Relaxed structures from a DFT study of these cases:
- tetrakis(ethylmethylamido)hafnium adsorbed on a full inhibitor layer of acetylacetone (enol) (bound by Hacac + OH* → C5H7O2* + H2O; 3.3 per nm²) on amorphous HfO2 with 6.7 OH per nm²
- the reaction Hf(NEtMe)4 → HfC12H32N4(H)* (in which the surface's O-H bond parts, with what it took from the surface in brackets; Hf(NEtMe)4 = tetrakis(ethylmethylamido)hafnium) at a full inhibitor layer of acetylacetone (enol) (bound by Hacac + OH* → C5H7O2* + H2O; 3.3 per nm²) on amorphous HfO2 with 6.7 OH per nm²
- the reaction O-H* + Hf(NEtMe)4 → O-Hf(NEtMe)3* + HNEtMe (Hf(NEtMe)4 = tetrakis(ethylmethylamido)hafnium) at a full inhibitor layer of acetylacetone (enol) (bound by Hacac + OH* → C5H7O2* + H2O; 3.3 per nm²) on amorphous HfO2 with 6.7 OH per nm²
- the reaction [C5H7O2]* + Hf(NEtMe)4 → NEtMe* + [C5H7O2]Hf(NEtMe)3* (Hf(NEtMe)4 = tetrakis(ethylmethylamido)hafnium) at a full inhibitor layer of acetylacetone (enol) (bound by Hacac + OH* → C5H7O2* + H2O; 3.3 per nm²) on amorphous HfO2 with 6.7 OH per nm²
- tetrakis(ethylmethylamido)hafnium adsorbed on a full inhibitor layer of acetylacetone (enol) (bound by Hacac + OH* → C5H7O2* + H2O; 3.3 per nm²), less one molecule per cell, on amorphous HfO2 with 6.7 OH per nm²
- the reaction Hf(NEtMe)4 → HfC12H32N4(H)* (in which the surface's O-H bond parts, with what it took from the surface in brackets; Hf(NEtMe)4 = tetrakis(ethylmethylamido)hafnium) at a full inhibitor layer of acetylacetone (enol) (bound by Hacac + OH* → C5H7O2* + H2O; 3.3 per nm²), less one molecule per cell, on amorphous HfO2 with 6.7 OH per nm²
- the reaction O-H* + Hf(NEtMe)4 → O-Hf(NEtMe)3* + HNEtMe (Hf(NEtMe)4 = tetrakis(ethylmethylamido)hafnium) at a full inhibitor layer of acetylacetone (enol) (bound by Hacac + OH* → C5H7O2* + H2O; 3.3 per nm²), less one molecule per cell, on amorphous HfO2 with 6.7 OH per nm²
- the reaction [C5H7O2]* + Hf(NEtMe)4 → NEtMe* + [C5H7O2]Hf(NEtMe)3* (Hf(NEtMe)4 = tetrakis(ethylmethylamido)hafnium) at a full inhibitor layer of acetylacetone (enol) (bound by Hacac + OH* → C5H7O2* + H2O; 3.3 per nm²), less one molecule per cell, on amorphous HfO2 with 6.7 OH per nm²

They can include metastable forms and reference structures, such as a clean host or a free molecule. Learned potentials proposed many of the starting structures, and made any amorphous part.

A slab (C27H64Hf29N4O66), relaxed in r2SCAN+rVV10 with the first 49 atoms held:
190
Lattice="11.0452 0 0 -0.3012 10.8186 0 0 0 35" pbc="T T F"
H 3.936 6.808 6
O 4.147 7.473 6.655
H 0.503 1.544 7.021
H 2.618 3.776 7.005
O 1.034 0.885 7.479
O 1.971 3.436 7.627
H 6.892 8.544 7.691
O 1.544 9.102 7.869
O 9.528 8.735 8.066
Hf 3.057 7.979 8.209
H 4.377 10.627 8.22
O 2.018 6.307 8.3
O 4.565 9.685 8.311
O 6.901 8.257 8.61
Hf -0.088 9.996 8.559
O 10.165 4.413 8.75
Hf 2.333 1.742 8.914
O 4.261 1.958 8.916
Hf 1.026 4.792 8.981
H 6.879 6.044 8.958
O 9.872 0.572 9.287
O 6.962 5.309 9.578
O 7.571 2.533 9.751
Hf 8.725 8.243 9.782
O 1.72 0.124 9.932
Hf 5.617 9.168 10.042
O 1.548 3.061 10.13
Hf 8.717 4.309 10.109
O 3.958 7.954 10.117
Hf 5.618 2.347 10.356
O 9.403 6.454 10.389
O 10.53 9.066 10.431
O 5.564 0.263 10.567
Hf 8.797 1.012 10.78
O 7.66 9.826 10.836
O 0.983 5.385 10.872
O 5.046 4.194 10.951
O 6.887 7.56 10.973
O 9.74 2.813 11.216
Hf 6.206 5.764 11.69
O 1.466 8.172 11.661
Hf 0.733 10.249 11.7
Hf -0.152 6.857 11.828
Hf 0.517 3.438 11.92
O 7.726 4.499 11.956
O 4.279 2.079 12.061
O 6.846 1.814 12.203
Hf 3.387 7.977 12.179
O 5.192 9.052 12.168
O 9.976 0.175 12.25
O 1.004 1.5 12.374
O 4.19 6.147 12.392
O 10.292 5.025 12.603
O 2.787 10.19 12.577
Hf 5.128 0.313 12.66
Hf 7.385 8.707 12.716
O 9.425 8.119 12.758
Hf 4.028 3.928 12.887
O 2.036 4.052 13.22
O 6.869 6.851 13.403
O 6.683 10.476 13.47
Hf 7.437 3.196 13.598
O 5.79 4.329 13.68
O 0.45 9.919 13.707
O 0.418 6.859 13.879
Hf 10.767 1.076 13.988
O 8.845 1.763 14.252
O -0.024 3.139 14.308
O 3.077 8.124 14.261
O 4.391 0.222 14.577
Hf 10.298 5.131 14.582
O 3.759 2.715 14.706
Hf 10.145 8.609 14.691
Hf 2.245 10.145 14.714
O 8.329 4.748 14.786
O 7.93 8.736 14.799
H 4.859 7.409 14.998
Hf 7.873 0.151 15.121
O 1.514 1.161 15.15
O 6.605 1.969 15.207
Hf 1.92 3.282 15.234
O 3.298 5.26 15.251
Hf 7.501 6.682 15.31
Hf 1.905 6.822 15.339
O 9.596 10.507 15.345
O 9.548 6.849 15.577
O 5.435 7.063 15.702
O 0.836 5.066 15.846
O 0.962 8.628 15.793
Hf 4.895 1.619 16.085
O 6.039 10.56 16.416
H 5.715 9.655 16.49
H 9.968 2.911 16.69
Hf 4.548 5.464 16.785
O 3.085 10.739 16.841
O 6.768 5.387 16.89
O 4.686 3.534 16.989
H 8.611 1.379 17.114
O 2.947 6.899 17.142
O 7.674 7.86 17.272
O 2.273 2.805 17.477
H 3.205 3.151 17.503
H 10.374 10.765 17.485
H 0.778 1.685 17.602
H 1.145 9.198 17.621
H 7.424 3.004 17.73
C 10.367 3.057 17.703
H 0.036 3.881 17.663
H 2.945 7.526 17.869
H 8.019 10.606 17.866
C 8.791 0.762 18.003
C 7.427 5.077 17.979
C 3.032 10.164 17.997
O 5.413 1.363 18.203
N 0.002 1.866 18.239
C 10.266 0.6 18.257
C 8.207 7.369 18.298
H 9.551 3.348 18.352
C 1.761 9.547 18.445
C 7.191 3.729 18.508
C 8.234 5.992 18.607
H 0.412 6.916 18.642
H 6.129 3.592 18.676
H 8.268 1.266 18.811
O 4.841 5.977 18.817
H 9.758 8.696 18.817
C 4.073 10.198 18.92
C 5.331 0.392 19.007
H 1.249 10.348 19.007
O 2.163 4.847 19.121
H 10.422 0.115 19.219
H 1.949 8.764 19.178
C 8.841 8.308 19.273
H 7.749 3.535 19.419
H 4.483 3.555 19.455
H 8.737 5.684 19.51
H 8.193 9.164 19.455
C 1.999 5.982 19.637
C 0.609 6.527 19.648
Hf 1.645 2.79 19.796
H -0.091 5.71 19.82
C 4.402 6.654 19.812
H 3.961 9.562 19.785
H 5.978 8.077 19.895
H 6.676 10.379 20.082
C 6.252 0.369 20.2
C 3.063 6.754 20.17
H 9.093 7.828 20.215
H 6.786 1.31 20.3
H 9.535 2.638 20.269
H 0.472 7.33 20.369
C 4.53 3.484 20.541
C 5.445 7.411 20.577
H 9.277 4.332 20.662
H -0.23 9.367 20.674
N 1.483 0.894 20.773
H 5.282 2.721 20.793
H 4.915 4.441 20.915
H 2.799 7.523 20.888
H 10.452 1.003 20.994
C 9.78 3.409 21.003
N 0.169 3.616 21.01
H 6.175 6.693 20.962
H 5.697 0.168 21.119
H 3.531 0.636 21.096
N 3.238 3.134 21.075
H 2.313 9.947 21.139
C 2.584 0.198 21.4
H 5.029 7.983 21.405
C 0.264 0.546 21.488
C 10.737 9.868 21.638
H 1.534 4.947 21.895
H 9.73 9.703 22.031
C 0.528 4.563 22.054
H 10.882 5.421 22.072
H 8.049 2.883 22.173
C 9.119 3.044 22.335
H 0.396 9.39 22.322
H 2.519 0.245 22.5
H 0.299 0.986 22.503
C 3.302 2.907 22.506
H 3.982 2.067 22.734
H 9.542 2.138 22.77
H 2.311 2.607 22.855
H 9.218 3.848 23.065
H 0.505 4.117 23.058
H 4.848 4.311 23.14
H 3.233 5.015 23.081
C 3.791 4.108 23.32
H 3.675 3.905 24.387

A slab (C24H55Hf29N3O66), relaxed in r2SCAN+rVV10 with the first 49 atoms held:
177
Lattice="11.0452 0 0 -0.3012 10.8186 0 0 0 35" pbc="T T F"
H 3.936 6.808 6
O 4.147 7.473 6.655
H 0.503 1.544 7.021
H 2.618 3.776 7.005
O 1.034 0.885 7.479
O 1.971 3.436 7.627
H 6.892 8.544 7.691
O 1.544 9.102 7.869
O 9.528 8.735 8.066
Hf 3.057 7.979 8.209
H 4.377 10.627 8.22
O 2.018 6.307 8.3
O 4.565 9.685 8.311
O 6.901 8.257 8.61
Hf -0.088 9.996 8.559
O 10.165 4.413 8.75
Hf 2.333 1.742 8.914
O 4.261 1.958 8.916
Hf 1.026 4.792 8.981
H 6.879 6.044 8.958
O 9.872 0.572 9.287
O 6.962 5.309 9.578
O 7.571 2.533 9.751
Hf 8.725 8.243 9.782
O 1.72 0.124 9.932
Hf 5.617 9.168 10.042
O 1.548 3.061 10.13
Hf 8.717 4.309 10.109
O 3.958 7.954 10.117
Hf 5.618 2.347 10.356
O 9.403 6.454 10.389
O 10.53 9.066 10.431
O 5.564 0.263 10.567
Hf 8.797 1.012 10.78
O 7.66 9.826 10.836
O 0.983 5.385 10.872
O 5.046 4.194 10.951
O 6.887 7.56 10.973
O 9.74 2.813 11.216
Hf 6.206 5.764 11.69
O 1.466 8.172 11.661
Hf 0.733 10.249 11.7
Hf -0.152 6.857 11.828
Hf 0.517 3.438 11.92
O 7.726 4.499 11.956
O 4.279 2.079 12.061
O 6.846 1.814 12.203
Hf 3.387 7.977 12.179
O 5.192 9.052 12.168
O 9.973 0.191 12.259
O 1.002 1.515 12.369
O 4.185 6.14 12.395
O 10.294 5.031 12.603
O 2.794 10.205 12.589
Hf 5.153 0.304 12.666
O 9.42 8.122 12.749
Hf 7.38 8.714 12.729
Hf 4.013 3.931 12.848
O 2.023 4.113 13.239
O 6.847 6.852 13.398
O 6.658 10.448 13.522
Hf 7.431 3.176 13.599
O 5.77 4.298 13.668
O 0.453 9.923 13.7
O 0.412 6.882 13.892
Hf 10.778 1.093 14.001
O 3.053 8.108 14.241
O 8.859 1.798 14.291
O -0.026 3.169 14.332
O 4.436 0.204 14.601
Hf 10.28 5.164 14.585
O 3.716 2.789 14.684
Hf 10.132 8.604 14.687
Hf 2.237 10.183 14.708
O 8.314 4.741 14.762
O 7.942 8.716 14.803
H 4.825 7.286 15.018
O 1.554 1.193 15.095
Hf 7.934 0.139 15.169
O 6.562 1.885 15.211
Hf 1.86 3.376 15.249
Hf 7.453 6.618 15.294
O 9.639 10.517 15.339
Hf 1.904 6.873 15.378
O 3.195 5.232 15.466
O 9.51 6.849 15.578
O 5.409 6.901 15.691
O 0.949 8.658 15.806
O 0.761 5.117 15.898
Hf 4.795 1.728 16.009
O 3.397 0.056 16.796
O 6.722 5.178 16.838
H 8.412 3.062 17.007
Hf 4.486 5.479 16.972
O 3.154 7.291 17.026
O 6.983 10.437 16.962
O 4.537 3.5 17.099
H 7.109 9.486 17.123
H 3.579 8.135 17.2
O 7.522 7.693 17.277
H 3.062 3.142 17.43
H 1.103 9.37 17.545
O 2.083 2.884 17.551
C 7.61 4.844 17.742
C 7.892 3.399 17.914
O 5.5 1.259 17.982
H 6.976 2.813 17.966
C 2.878 10.446 18.004
H 1.217 0.129 18.281
C 8.144 7.193 18.251
H 1.023 7.497 18.27
C 1.502 10.026 18.319
O 2.842 5.218 18.536
C 8.289 5.805 18.456
H 0.407 5.883 18.591
H 9.824 8.344 18.74
H 8.518 3.206 18.785
O 5.231 6.372 18.838
C 5.343 0.385 18.872
C 1.015 6.685 19.001
C 3.878 10.425 18.964
H 5.303 3.473 19.117
H 8.956 5.485 19.234
C 2.426 6.268 19.19
C 8.835 8.147 19.168
H 8.312 9.101 19.181
H 1.421 9.597 19.313
H 10.107 10.675 19.34
Hf 2.188 3.239 19.665
H 10.255 4.09 19.699
H 7.185 0.994 19.761
C 4.676 6.913 19.844
H 6.563 10.075 19.807
C 6.414 0.243 19.911
H 0.584 7.085 19.919
H 3.688 9.888 19.881
C 3.287 6.994 20.003
H 10.656 2.137 20.121
C 5.291 3.531 20.201
H 8.973 7.756 20.176
C 10.446 0.051 20.41
H 6.395 8.055 20.389
N 1.543 1.44 20.487
H 5.707 4.5 20.499
H 10.35 5.649 20.494
H 5.966 2.757 20.593
C 10.537 4.574 20.642
C 0.11 1.367 20.718
N 3.941 3.329 20.698
H 2.874 7.695 20.717
H 9.416 0.107 20.776
H 5.999 0.315 20.92
N 0.906 4.375 20.856
C 5.59 7.504 20.873
H 10.619 10.019 20.904
H 1.744 10.315 21.206
H 3.316 0.709 21.315
C 2.241 0.564 21.395
H 8.546 4.38 21.435
H 6.055 6.68 21.426
H 5.065 8.143 21.581
C 9.568 4.145 21.748
H 10.959 1.62 21.776
H 9.622 3.082 21.973
C 3.952 3.115 22.144
C 1.336 5.069 22.056
H 2.413 5.205 22.057
H 0.884 6.074 22.108
H 1.943 0.751 22.443
H 4.467 2.167 22.376
H 2.925 2.996 22.498
H 4.299 5.211 22.648
H 9.761 4.698 22.669
H 5.73 4.192 22.793
C 4.649 4.219 22.94
H 1.056 4.546 22.982
H 4.457 4.087 24.007

A slab (C27H64Hf29N4O66), relaxed in r2SCAN+rVV10 with the first 49 atoms held:
190
Lattice="11.0452 0 0 -0.3012 10.8186 0 0 0 35" pbc="T T F"
H 3.936 6.808 6
O 4.147 7.473 6.655
H 0.503 1.544 7.021
H 2.618 3.776 7.005
O 1.034 0.885 7.479
O 1.971 3.436 7.627
H 6.892 8.544 7.691
O 1.544 9.102 7.869
O 9.528 8.735 8.066
Hf 3.057 7.979 8.209
H 4.377 10.627 8.22
O 2.018 6.307 8.3
O 4.565 9.685 8.311
O 6.901 8.257 8.61
Hf -0.088 9.996 8.559
O 10.165 4.413 8.75
Hf 2.333 1.742 8.914
O 4.261 1.958 8.916
Hf 1.026 4.792 8.981
H 6.879 6.044 8.958
O 9.872 0.572 9.287
O 6.962 5.309 9.578
O 7.571 2.533 9.751
Hf 8.725 8.243 9.782
O 1.72 0.124 9.932
Hf 5.617 9.168 10.042
O 1.548 3.061 10.13
Hf 8.717 4.309 10.109
O 3.958 7.954 10.117
Hf 5.618 2.347 10.356
O 9.403 6.454 10.389
O 10.53 9.066 10.431
O 5.564 0.263 10.567
Hf 8.797 1.012 10.78
O 7.66 9.826 10.836
O 0.983 5.385 10.872
O 5.046 4.194 10.951
O 6.887 7.56 10.973
O 9.74 2.813 11.216
Hf 6.206 5.764 11.69
O 1.466 8.172 11.661
Hf 0.733 10.249 11.7
Hf -0.152 6.857 11.828
Hf 0.517 3.438 11.92
O 7.726 4.499 11.956
O 4.279 2.079 12.061
O 6.846 1.814 12.203
Hf 3.387 7.977 12.179
O 5.192 9.052 12.168
O 9.97 0.178 12.261
O 1.013 1.491 12.354
O 4.2 6.158 12.381
O 10.272 5.048 12.573
O 2.806 10.197 12.606
Hf 5.144 0.31 12.683
Hf 7.374 8.689 12.743
Hf 4.046 3.956 12.813
O 9.421 8.118 12.774
O 2.055 4.091 13.127
O 6.826 6.859 13.459
O 6.666 10.442 13.505
Hf 7.427 3.184 13.584
O 5.794 4.336 13.616
O 0.456 9.923 13.718
O 0.384 6.865 13.92
Hf 10.761 1.087 13.979
O -0.051 3.172 14.152
O 8.854 1.803 14.305
O 2.992 8.126 14.287
Hf 10.248 5.159 14.548
O 3.796 2.768 14.591
O 4.434 0.163 14.668
Hf 10.145 8.609 14.712
Hf 2.252 10.092 14.722
O 8.282 4.781 14.751
O 7.949 8.723 14.827
H 5.062 6.324 14.909
Hf 1.885 3.344 15.041
Hf 7.901 0.167 15.145
O 1.509 1.256 15.098
O 6.523 1.867 15.104
O 3.232 5.256 15.163
Hf 7.508 6.674 15.398
O 9.622 10.53 15.371
Hf 1.875 6.823 15.462
O 9.563 6.851 15.646
O 0.754 4.967 15.823
O 5.454 6.409 15.796
O 0.957 8.678 15.863
Hf 4.765 1.755 15.985
H 6.37 3.917 16.6
O 3.187 0.174 16.842
O 5.452 3.669 16.777
O 6.651 10.621 16.871
O 2.947 3.259 16.963
Hf 4.091 5.273 16.988
H 6.698 9.664 17.035
H 0.616 0.617 17.237
O 7.535 5.294 17.161
O 2.562 6.54 17.334
O 7.54 7.942 17.26
H 0.641 9.781 17.609
H 0.4 5.064 17.783
H 2.69 3.006 17.855
C 2.562 0.288 17.962
C 0.806 10.798 17.98
O 5.188 1.449 18.139
O 5.054 6.771 18.306
H 0.479 7.376 18.344
C 7.81 5.356 18.389
C 8.074 7.784 18.395
H 9.532 9.298 18.534
H 8.365 3.314 18.671
C 0.311 4.828 18.849
H 7.918 9.869 18.878
H 0.665 0.134 18.964
H 6.692 3.668 18.999
H 0.748 3.841 19.021
C 8.189 6.541 19.032
C 8.601 9.034 19.047
C 3.212 0.68 19.137
C 7.707 4.056 19.135
O 3.82 4.468 19.127
H 10.305 4.837 19.139
H 5.678 9.029 19.073
C 4.565 1.077 19.157
H 1.999 5.847 19.248
C 0.534 7.21 19.424
C 5.129 7.012 19.529
H 2.426 8.206 19.524
N 1.052 5.831 19.661
H 10.568 7.263 19.828
C 5.425 8.427 19.944
H 1.059 9.208 20.027
H 2.679 0.574 20.075
H 8.526 6.492 20.059
C 1.476 8.203 20.063
H 8.809 8.908 20.111
H 7.934 4.157 20.195
H 6.094 0.238 20.339
C 4.256 4.838 20.265
C 5.361 1.044 20.435
H 4.531 8.854 20.41
H 5.924 1.971 20.54
H 10.196 3.095 20.517
C 4.88 6.051 20.532
H 0.283 1.744 20.59
H 6.229 8.465 20.683
H 3.41 3.057 21.107
H 1.671 7.968 21.117
C 10.763 2.461 21.201
H 4.749 0.866 21.319
C 4.017 3.902 21.427
H 5.135 6.288 21.557
H 10.028 1.903 21.792
H 4.968 3.531 21.815
Hf 0.687 5.248 21.788
H 8.775 7.605 21.933
N 0.609 3.253 22.04
H 7.793 5.416 22.144
H 10.509 7.822 22.061
H 3.528 4.427 22.253
N 9.858 5.843 22.266
H 3.261 7.158 22.3
H 1.942 1.682 22.41
H 8.846 4.009 22.365
C 9.662 7.272 22.493
C 8.702 5.052 22.646
C 1.367 2.433 22.975
N 1.815 6.029 23.275
C 2.893 7.004 23.317
H 1.673 8.796 23.353
H 2.104 3.067 23.475
H 10.897 0.986 23.584
H 8.516 5.076 23.728
H 3.742 6.586 23.883
C 2.496 8.35 23.918
H 3.342 9.04 23.887
C 0.52 1.724 24.028
C 9.514 7.68 23.956
H 9.397 8.763 24.034
H 8.637 7.22 24.415
H 0.599 4.832 24.513
H 10.396 7.389 24.527
H 10.957 2.441 24.585
C 1.451 5.517 24.587
H 1.167 1.2 24.735
H 2.283 4.959 25.044
H 2.18 8.259 24.958
H 1.158 6.309 25.287

A slab (C27H64Hf29N4O66), relaxed in r2SCAN+rVV10 with the first 49 atoms held:
190
Lattice="11.0452 0 0 -0.3012 10.8186 0 0 0 35" pbc="T T F"
H 3.936 6.808 6
O 4.147 7.473 6.655
H 0.503 1.544 7.021
H 2.618 3.776 7.005
O 1.034 0.885 7.479
O 1.971 3.436 7.627
H 6.892 8.544 7.691
O 1.544 9.102 7.869
O 9.528 8.735 8.066
Hf 3.057 7.979 8.209
H 4.377 10.627 8.22
O 2.018 6.307 8.3
O 4.565 9.685 8.311
O 6.901 8.257 8.61
Hf -0.088 9.996 8.559
O 10.165 4.413 8.75
Hf 2.333 1.742 8.914
O 4.261 1.958 8.916
Hf 1.026 4.792 8.981
H 6.879 6.044 8.958
O 9.872 0.572 9.287
O 6.962 5.309 9.578
O 7.571 2.533 9.751
Hf 8.725 8.243 9.782
O 1.72 0.124 9.932
Hf 5.617 9.168 10.042
O 1.548 3.061 10.13
Hf 8.717 4.309 10.109
O 3.958 7.954 10.117
Hf 5.618 2.347 10.356
O 9.403 6.454 10.389
O 10.53 9.066 10.431
O 5.564 0.263 10.567
Hf 8.797 1.012 10.78
O 7.66 9.826 10.836
O 0.983 5.385 10.872
O 5.046 4.194 10.951
O 6.887 7.56 10.973
O 9.74 2.813 11.216
Hf 6.206 5.764 11.69
O 1.466 8.172 11.661
Hf 0.733 10.249 11.7
Hf -0.152 6.857 11.828
Hf 0.517 3.438 11.92
O 7.726 4.499 11.956
O 4.279 2.079 12.061
O 6.846 1.814 12.203
Hf 3.387 7.977 12.179
O 5.192 9.052 12.168
O 9.97 0.173 12.26
O 1.009 1.488 12.353
O 4.2 6.159 12.384
O 10.277 5.046 12.58
O 2.799 10.197 12.602
Hf 5.136 0.313 12.678
Hf 7.38 8.687 12.735
Hf 4.056 3.945 12.832
O 9.422 8.116 12.772
O 2.064 4.071 13.133
O 6.832 6.861 13.457
O 6.678 10.457 13.483
Hf 7.439 3.194 13.575
O 5.805 4.35 13.612
O 0.45 9.922 13.722
O 0.386 6.867 13.925
Hf 10.763 1.083 13.977
O -0.05 3.165 14.163
O 8.852 1.782 14.28
O 2.991 8.126 14.289
O 3.824 2.749 14.629
Hf 10.254 5.158 14.557
O 4.428 0.16 14.652
Hf 10.144 8.614 14.715
Hf 2.251 10.099 14.722
O 8.286 4.777 14.771
O 7.944 8.739 14.808
H 5.069 6.281 14.907
Hf 7.883 0.172 15.117
O 1.515 1.243 15.093
O 6.548 1.913 15.066
Hf 1.905 3.329 15.052
O 3.234 5.252 15.164
Hf 7.505 6.68 15.399
O 9.605 10.534 15.392
Hf 1.878 6.823 15.463
O 9.557 6.861 15.646
O 0.762 4.967 15.821
O 5.456 6.385 15.795
O 0.956 8.678 15.871
Hf 4.842 1.7 16.016
H 6.38 3.918 16.615
O 6.26 10.735 16.656
O 5.469 3.654 16.802
H 6.073 9.807 16.849
O 3.195 0.17 16.861
O 2.927 3.281 16.982
Hf 4.089 5.248 16.988
H 0.634 0.743 17.161
O 7.547 5.347 17.198
O 7.466 8.008 17.194
O 2.568 6.536 17.343
H 0.562 9.901 17.566
H 0.262 5.173 17.786
C 1.067 0.095 17.929
H 2.659 3.04 17.874
C 2.534 0.342 17.954
O 5.165 1.492 18.214
H 0.43 7.542 18.249
O 5.039 6.767 18.307
C 7.984 7.908 18.34
C 7.781 5.475 18.43
H 9.37 9.493 18.406
H 7.729 9.995 18.749
H 8.345 3.455 18.831
H 0.599 0.289 18.895
C 0.253 4.974 18.862
C 8.458 9.204 18.941
H 0.723 4.003 19.028
C 8.124 6.694 19.029
H 5.527 9.077 19.025
C 3.149 0.744 19.144
H 6.658 3.808 19.088
O 3.814 4.449 19.132
H 1.939 6.048 19.067
C 4.503 1.133 19.211
C 7.666 4.211 19.237
H 10.271 4.972 19.227
C 0.479 7.376 19.33
H 2.354 8.411 19.443
C 4.996 7.064 19.519
N 1.032 6.014 19.581
H 10.509 7.413 19.725
C 5.305 8.483 19.909
C 1.402 8.387 19.975
H 8.682 9.136 20.006
H 0.967 9.383 19.951
H 2.577 0.675 20.061
H 8.44 6.696 20.064
H 7.859 4.363 20.299
C 4.134 4.887 20.279
H 4.442 8.921 20.419
H 5.92 0.231 20.487
C 5.252 1.094 20.518
C 4.644 6.155 20.541
H 5.882 1.978 20.606
H 6.15 8.52 20.603
H 10.358 3.337 20.664
H 0.508 2.06 20.899
H 1.606 8.156 21.031
H 3.244 3.157 21.189
H 4.598 1 21.385
C 10.925 2.795 21.421
C 3.927 3.962 21.453
H 4.818 6.441 21.568
H 4.886 3.522 21.737
Hf 0.819 5.656 21.781
H 8.837 7.944 21.756
H 10.553 8.249 21.925
H 10.195 2.247 22.027
N 0.686 3.699 22.23
H 7.925 5.782 22.205
N 9.982 6.259 22.233
H 3.558 4.506 22.326
H 3.27 7.783 22.262
H 9.016 4.405 22.42
C 9.719 7.689 22.363
C 8.861 5.452 22.679
H 1.883 2.138 22.95
N 1.935 6.529 23.24
C 1.33 3.007 23.34
C 2.965 7.555 23.284
H 2.54 8.482 23.707
H 2.08 3.669 23.78
H 8.714 5.501 23.766
H 4.602 6.212 23.759
C 9.491 8.187 23.787
H 9.32 9.265 23.78
H 4.974 7.927 23.982
H 10.696 1.815 24.061
C 4.198 7.169 24.096
H 8.618 7.719 24.244
C 0.369 2.546 24.432
H 10.359 7.981 24.414
H 0.511 5.612 24.5
C 1.441 6.187 24.567
H 10.856 3.392 24.838
H 2.154 5.582 25.141
H 0.923 2.077 25.248
H 1.222 7.09 25.156
H 3.972 7.083 25.16

A slab (C15H32Hf28O66), relaxed in r2SCAN+rVV10 with the first 49 atoms held:
141
Lattice="11.0452 0 0 -0.3012 10.8186 0 0 0 30" pbc="T T F"
H 3.936 6.808 6
O 4.147 7.473 6.655
H 0.503 1.544 7.021
H 2.618 3.776 7.005
O 1.034 0.885 7.479
O 1.971 3.436 7.627
H 6.892 8.544 7.691
O 1.544 9.102 7.87
O 9.528 8.735 8.066
Hf 3.057 7.979 8.209
H 4.377 10.627 8.22
O 2.018 6.307 8.3
O 4.565 9.685 8.312
O 6.901 8.257 8.61
Hf -0.088 9.996 8.559
O 10.165 4.413 8.75
Hf 2.333 1.742 8.914
O 4.261 1.958 8.916
Hf 1.026 4.792 8.981
H 6.879 6.044 8.958
O 9.872 0.572 9.287
O 6.962 5.309 9.578
O 7.571 2.533 9.751
Hf 8.725 8.243 9.782
O 1.72 0.124 9.932
Hf 5.617 9.168 10.042
O 1.548 3.061 10.13
Hf 8.717 4.309 10.109
O 3.958 7.954 10.117
Hf 5.618 2.347 10.356
O 9.403 6.454 10.389
O 10.53 9.066 10.431
O 5.564 0.263 10.567
Hf 8.797 1.012 10.78
O 7.66 9.826 10.836
O 0.983 5.385 10.872
O 5.046 4.194 10.951
O 6.887 7.56 10.973
O 9.74 2.813 11.216
Hf 6.206 5.764 11.69
O 1.466 8.172 11.661
Hf 0.733 10.249 11.7
Hf -0.152 6.857 11.828
Hf 0.517 3.438 11.92
O 7.726 4.499 11.956
O 4.279 2.079 12.061
O 6.846 1.814 12.203
Hf 3.387 7.977 12.179
O 5.192 9.052 12.168
O 9.976 0.18 12.26
O 1.014 1.497 12.361
O 4.185 6.155 12.38
O 10.288 5.044 12.597
O 2.797 10.203 12.607
Hf 5.131 0.314 12.682
Hf 7.366 8.684 12.747
Hf 4.056 3.938 12.821
O 9.416 8.115 12.773
O 2.066 4.098 13.157
O 6.807 6.869 13.478
O 6.665 10.457 13.494
Hf 7.424 3.198 13.587
O 5.798 4.371 13.599
O 0.441 9.924 13.721
O 0.396 6.862 13.906
Hf 10.761 1.083 13.983
O -0.037 3.157 14.186
O 8.847 1.782 14.277
O 3.003 8.112 14.261
O 3.846 2.769 14.614
Hf 10.258 5.14 14.58
O 4.41 0.168 14.666
Hf 10.122 8.621 14.708
Hf 2.232 10.117 14.741
O 8.29 4.768 14.761
O 7.94 8.748 14.819
Hf 7.871 0.186 15.123
O 1.529 1.223 15.1
O 6.526 1.928 15.056
Hf 1.922 3.323 15.062
H 5.048 6.308 15.05
O 3.221 5.252 15.302
Hf 7.502 6.674 15.427
Hf 1.863 6.847 15.368
O 9.599 10.54 15.395
O 9.556 6.863 15.614
O 0.787 4.982 15.842
O 0.964 8.651 15.836
O 5.48 6.35 15.922
Hf 4.83 1.674 16.04
O 6.225 10.808 16.649
H 6.471 3.931 16.791
O 3.161 0.058 16.883
O 3.047 3.101 16.929
O 5.541 3.663 16.873
H 6.079 9.916 16.987
Hf 4.131 5.115 17.065
H 0.509 0.136 17.224
O 7.704 5.332 17.205
O 7.432 7.995 17.214
O 2.782 6.836 17.258
H 2.667 2.923 17.798
H 0.752 9.445 17.87
C 2.489 0.205 17.977
H 2.652 7.423 18.003
C 0.786 10.521 18.046
O 5.073 1.506 18.235
H 9.154 9.81 18.201
C 8.293 5.505 18.313
C 8.164 7.946 18.251
H 9.375 3.696 18.552
O 5.165 6.253 18.635
C 8.649 6.762 18.815
O 3.091 4.589 18.938
C 8.491 9.269 18.883
H 7.589 9.876 18.98
H 0.329 10.773 19.002
C 3.008 0.823 19.117
H 7.711 3.624 19.113
C 8.602 4.256 19.087
C 4.302 1.364 19.214
H 5.517 8.762 19.439
C 4.71 6.821 19.67
H 9.219 6.817 19.733
H 8.984 9.166 19.849
H 2.388 0.825 20.003
C 2.813 5.295 19.961
H 8.945 4.462 20.099
H 0.742 4.92 20.147
C 5.494 7.981 20.204
C 3.53 6.432 20.331
H 6.528 7.67 20.367
C 4.821 1.833 20.546
H 4.981 2.913 20.49
H 5.793 1.373 20.732
C 1.638 4.832 20.768
H 1.757 3.772 21.003
H 5.072 8.385 21.122
H 3.228 6.973 21.216
H 4.143 1.608 21.368
H 1.502 5.403 21.684
